Relaxed point defects in HfCu2Si2 (Cmcm)

Each is one defect in a periodic cell, named by the atoms that it adds and removes. Nearby atoms may have rearranged, and its site needn't be the most stable one. Unless it was free, the lattice is the bulk crystal's, which may come from another functional.

One interstitial H atom (Cu20HHf10Si20), relaxed in r2SCAN with the lattice free:
51
Lattice="7.3395 0 -3.6748 -9.1743 -10.6503 0.0001 -22.0183 -21.3005 -7.3493" pbc="T T T"
Si -22.028 -29.553 -10.098
Si -20.193 -26.64 -10.097
Hf -18.362 -24.536 -10.095
Cu -16.521 -22.198 -10.104
Cu -14.691 -20.438 -10.099
Hf -23.866 -28.745 -8.267
Si -22.029 -26.645 -8.262
Si -16.524 -23.711 -8.261
Cu -18.363 -22.186 -8.259
Cu -14.685 -22.186 -8.263
Cu -16.524 -20.435 -8.261
Cu -12.863 -20.419 -8.268
Hf -11.016 -18.099 -8.261
Si -9.182 -15.992 -8.261
Si -20.184 -23.742 -8.248
Hf -22.033 -24.537 -6.429
Cu -20.193 -22.198 -6.424
Cu -16.526 -22.198 -6.419
Cu -18.356 -20.438 -6.423
Cu -14.689 -20.444 -6.432
Si -16.519 -18.911 -6.426
Si -12.862 -18.906 -6.426
Si -14.691 -15.99 -6.426
Si -11.019 -15.994 -6.424
Hf -9.179 -13.886 -6.419
Hf -14.689 -18.094 -4.586
Si -12.856 -15.992 -4.587
Si -11.028 -13.092 -4.6
Si -7.336 -13.091 -4.597
Cu -9.185 -11.539 -4.621
Cu -5.514 -11.536 -4.586
Cu -7.336 -9.77 -4.591
Cu -3.693 -9.77 -4.582
Hf -1.848 -7.449 -4.587
Si -0.009 -5.345 -4.585
Hf -12.851 -13.886 -2.753
Si -1.845 -5.339 -2.75
Si -14.687 -15.99 -2.747
Cu -11.052 -11.557 -2.749
H -9.184 -11.581 -2.749
Cu -7.316 -11.557 -2.749
Cu -9.184 -9.764 -2.749
Cu -5.514 -9.794 -2.741
Si -7.341 -8.256 -2.747
Si -3.684 -8.261 -2.747
Hf -0.01 -3.236 -2.749
Cu -9.183 -11.539 -0.877
Cu -7.34 -9.769 -0.905
Hf -5.511 -7.445 -0.906
Si -3.68 -5.342 -0.912
Si -1.858 -2.44 -0.901
